Relaxed structures: Mn6ZnGeN2

In Mn6ZnGeN2, every Ge atom was replaced by Si or Sn. Each began in the structure of Mn6ZnGeN2, and the atoms and the lattice relaxed within its symmetry.

Mn6ZnGeN2 (P4/mmm), spin-polarized, relaxed in LDA (Quantum ESPRESSO):
{"group": "P4/mmm", "cell": {"a": 3.688, "c": 7.373}, "sites": [["Ge", "1d", 0.5, 0.5, 0.5], ["Mn", "1a", 0, 0, 0], ["Mn", "1b", 0, 0, 0.5], ["Mn", "4i", 0, 0.5, 0.2569], ["N", "2g", 0, 0, 0.2474], ["Zn", "1c", 0.5, 0.5, 0]]}

Mn6ZnGeN2 (P4/mmm), spin-polarized, relaxed in r2SCAN (VASP) (doubtful):
{"group": "P4/mmm", "cell": {"a": 3.964, "c": 7.962}, "sites": [["Ge", "1d", 0.5, 0.5, 0.5], ["Mn", "1a", 0, 0, 0], ["Mn", "1b", 0, 0, 0.5], ["Mn", "4i", 0, 0.5, 0.2475], ["N", "2g", 0, 0, 0.2476], ["Zn", "1c", 0.5, 0.5, 0]]}

Mn6ZnSiN2 (P4/mmm), spin-polarized, relaxed in r2SCAN (VASP) (doubtful):
{"group": "P4/mmm", "cell": {"a": 3.957, "c": 7.852}, "sites": [["Mn", "1a", 0, 0, 0], ["Mn", "1b", 0, 0, 0.5], ["Mn", "4i", 0, 0.5, 0.2564], ["N", "2g", 0, 0, 0.2481], ["Si", "1d", 0.5, 0.5, 0.5], ["Zn", "1c", 0.5, 0.5, 0]]}

Mn6ZnSnN2 (P4/mmm), spin-polarized, relaxed in LDA (Quantum ESPRESSO):
{"group": "P4/mmm", "cell": {"a": 3.738, "c": 7.466}, "sites": [["Mn", "1a", 0, 0, 0], ["Mn", "1b", 0, 0, 0.5], ["Mn", "4i", 0, 0.5, 0.2436], ["N", "2g", 0, 0, 0.246], ["Sn", "1d", 0.5, 0.5, 0.5], ["Zn", "1c", 0.5, 0.5, 0]]}

Mn6ZnSnN2 (P4/mmm), spin-polarized, relaxed in MS1 (VASP) (doubtful):
{"group": "P4/mmm", "cell": {"a": 4.015, "c": 7.764}, "sites": [["Mn", "1a", 0, 0, 0], ["Mn", "1b", 0, 0, 0.5], ["Mn", "4i", 0, 0.5, 0.2463], ["N", "2g", 0, 0, 0.2487], ["Sn", "1d", 0.5, 0.5, 0.5], ["Zn", "1c", 0.5, 0.5, 0]]}

Mn6ZnSnN2 (P4/mmm), held on the lattice of Mn6ZnGeN2, spin-polarized, relaxed in PBEsol (VASP):
{"group": "P4/mmm", "cell": {"a": 3.723, "c": 7.457}, "sites": [["Mn", "1a", 0, 0, 0], ["Mn", "1b", 0, 0, 0.5], ["Mn", "4i", 0, 0.5, 0.2439], ["N", "2g", 0, 0, 0.2461], ["Sn", "1d", 0.5, 0.5, 0.5], ["Zn", "1c", 0.5, 0.5, 0]]}

Mn6ZnSnN2 (P4/mmm), held on the lattice of Mn6ZnGeN2, spin-polarized, relaxed in r2SCAN (VASP) (doubtful):
{"group": "P4/mmm", "cell": {"a": 3.964, "c": 7.961}, "sites": [["Mn", "1a", 0, 0, 0], ["Mn", "1b", 0, 0, 0.5], ["Mn", "4i", 0, 0.5, 0.2377], ["N", "2g", 0, 0, 0.2461], ["Sn", "1d", 0.5, 0.5, 0.5], ["Zn", "1c", 0.5, 0.5, 0]]}
